Relaxed structures: Pm-3m Fe4N(110) on Fm-3m Fe3Si(110)

1 cell of Fe4N(110) on 1 of Fe3Si(110), with [001] along [1-10]; the film is strained by +4.7% and +4.7% in the plane and −5.1% along its normal. The learned potential PET-MAD placed the film on the substrate, for up to three pairs of terminations. DFT then relaxed up to 6 Å on each side of the interface, with the rest of the substrate held and the rest of the film rigid, and the same atoms of each slab alone.

The interface (38 Fe, 5 N and 6 Si atoms), relaxed in r2SCAN+rVV10:
49
Lattice="3.9658 0 0 0 5.6085 0 0 0 38.4" pbc="T T F"
Si 1.983 0 7.65
Fe 0 1.402 7.65
Fe 1.983 2.804 7.65
Fe 0 4.206 7.65
Fe 0 0 9.633
Fe 1.983 1.402 9.633
Si 0 2.804 9.633
Fe 1.983 4.206 9.633
Si 1.983 0 11.616
Fe 0 1.402 11.616
Fe 1.983 2.804 11.616
Fe 0 4.206 11.616
Fe 1.983 1.401 13.593
Si 0 2.797 13.635
Fe 1.983 4.203 13.578
Fe 0 5.607 13.603
Fe 1.983 2.818 15.518
Si 1.983 5.582 15.533
Fe 0.001 1.387 15.649
Fe 0.001 4.204 15.624
Fe 1.984 1.41 17.461
Fe 1.984 4.175 17.535
Fe 0.001 0 17.634
Si 0.001 2.808 17.707
Fe 1.984 2.777 19.387
Fe 1.983 5.568 19.377
Fe 0 4.167 20.023
Fe 0 1.365 20.542
N 1.983 1.35 20.604
Fe 1.981 2.721 21.867
Fe 1.981 5.566 21.865
Fe 3.96 4.129 23.012
Fe 3.961 1.329 23.063
N 1.978 4.139 23.069
Fe 1.975 2.73 24.329
Fe 1.975 5.535 24.329
N 1.975 1.328 25.601
Fe 3.958 1.328 25.601
Fe 3.958 4.133 25.601
Fe 1.975 2.73 26.872
Fe 1.975 5.535 26.872
Fe 3.958 1.328 28.143
N 1.975 4.133 28.143
Fe 3.958 4.133 28.143
Fe 1.975 2.73 29.414
Fe 1.975 5.535 29.414
N 1.975 1.328 30.685
Fe 3.958 1.328 30.685
Fe 3.958 4.133 30.685

The slab of Fm-3m Fe3Si(110) alone (18 Fe and 6 Si atoms), relaxed in r2SCAN+rVV10:
24
Lattice="3.9658 0 0 0 5.6085 0 0 0 23.04" pbc="T T F"
Si 1.983 0 6.563
Fe 0 1.402 6.563
Fe 1.983 2.804 6.563
Fe 0 4.206 6.563
Fe 0 0 8.546
Fe 1.983 1.402 8.546
Si 0 2.804 8.546
Fe 1.983 4.206 8.546
Si 1.983 0 10.528
Fe 0 1.402 10.528
Fe 1.983 2.804 10.528
Fe 0 4.206 10.528
Fe 0.001 0 12.516
Fe 1.983 1.4 12.519
Si 0.001 2.804 12.538
Fe 1.983 4.208 12.519
Si 1.984 0 14.507
Fe 0.001 1.396 14.514
Fe 1.984 2.804 14.5
Fe 0.001 4.212 14.514
Fe 0.001 0 16.433
Si 0.001 2.804 16.488
Fe 1.984 1.427 16.575
Fe 1.984 4.181 16.575

The strained slab of Pm-3m Fe4N(110) alone (20 Fe and 5 N atoms), relaxed in r2SCAN+rVV10:
25
Lattice="3.9658 0 0 0 5.6085 0 0 0 25.6" pbc="T T F"
Fe 1.98 3.014 7.257
Fe 1.979 5.375 7.256
N 1.978 1.39 8.243
Fe 3.962 4.194 8.372
Fe 3.961 1.389 8.452
Fe 1.978 0.008 9.64
Fe 1.978 2.77 9.641
Fe 3.961 1.39 10.899
N 1.978 4.194 10.896
Fe 3.961 4.194 10.895
Fe 1.978 2.792 12.164
Fe 1.978 5.596 12.164
N 1.978 1.39 13.436
Fe 3.961 1.39 13.436
Fe 3.961 4.194 13.436
Fe 1.978 2.792 14.707
Fe 1.978 5.596 14.707
Fe 3.961 1.39 15.978
N 1.978 4.194 15.978
Fe 3.961 4.194 15.978
Fe 1.978 2.792 17.249
Fe 1.978 5.596 17.249
N 1.978 1.39 18.52
Fe 3.961 1.39 18.52
Fe 3.961 4.194 18.52

The interface (38 Fe, 5 N and 6 Si atoms), relaxed in r2SCAN+rVV10:
49
Lattice="3.9658 0 0 0 5.6085 0 0 0 38.4" pbc="T T F"
Si 1.983 0 7.607
Fe 0 1.402 7.607
Fe 1.983 2.804 7.607
Fe 0 4.206 7.607
Fe 0 0 9.589
Fe 1.983 1.402 9.589
Si 0 2.804 9.589
Fe 1.983 4.206 9.589
Si 1.983 0 11.572
Fe 0 1.402 11.572
Fe 1.983 2.804 11.572
Fe 0 4.206 11.572
Fe 1.983 4.208 13.547
Fe 1.983 1.396 13.56
Si 0 2.798 13.576
Fe 0 5.606 13.553
Fe 1.983 2.812 15.486
Si 1.983 5.588 15.534
Fe 0 1.382 15.569
Fe 0 4.214 15.554
Fe 1.982 1.443 17.475
Fe 1.983 4.156 17.522
Si 0 2.813 17.556
Fe 3.965 5.592 17.558
Fe 1.982 0.047 19.437
N 3.965 0.088 19.476
Fe 1.982 2.804 19.509
Fe 3.965 4.157 20.537
Fe 3.965 1.421 20.753
Fe 1.982 0.136 22
Fe 1.982 2.933 22.021
N 3.965 2.927 21.978
Fe 3.965 4.401 23.18
Fe 3.965 1.587 23.287
N 0 0.168 24.504
Fe 1.982 0.168 24.504
Fe 1.982 2.972 24.504
Fe 0 1.57 25.775
Fe 0 4.375 25.775
Fe 1.982 0.168 27.046
N 0 2.972 27.046
Fe 1.982 2.972 27.046
Fe 0 1.57 28.317
Fe 0 4.375 28.317
N 0 0.168 29.588
Fe 1.982 0.168 29.588
Fe 1.982 2.972 29.588
Fe 0 1.57 30.859
Fe 0 4.375 30.859

The strained slab of Pm-3m Fe4N(110) alone (20 Fe and 5 N atoms), relaxed in r2SCAN+rVV10:
25
Lattice="3.9658 0 0 0 5.6085 0 0 0 25.6" pbc="T T F"
Fe 1.982 0.002 7.132
N 3.964 0.002 7.062
Fe 1.982 2.806 7.41
Fe 3.964 1.421 8.276
Fe 3.964 4.191 8.276
Fe 1.982 0.002 9.578
N 3.964 2.806 9.616
Fe 1.982 2.806 9.7
Fe 3.964 1.401 10.889
Fe 3.964 4.212 10.889
Fe 1.982 0.002 12.164
N 3.965 0.002 12.164
Fe 1.982 2.806 12.164
Fe 3.965 1.404 13.436
Fe 3.965 4.208 13.436
Fe 1.982 0.002 14.707
Fe 1.982 2.806 14.707
N 3.965 2.806 14.707
Fe 3.965 1.404 15.978
Fe 3.965 4.208 15.978
Fe 1.982 0.002 17.249
N 3.965 0.002 17.249
Fe 1.982 2.806 17.249
Fe 3.965 1.404 18.52
Fe 3.965 4.208 18.52
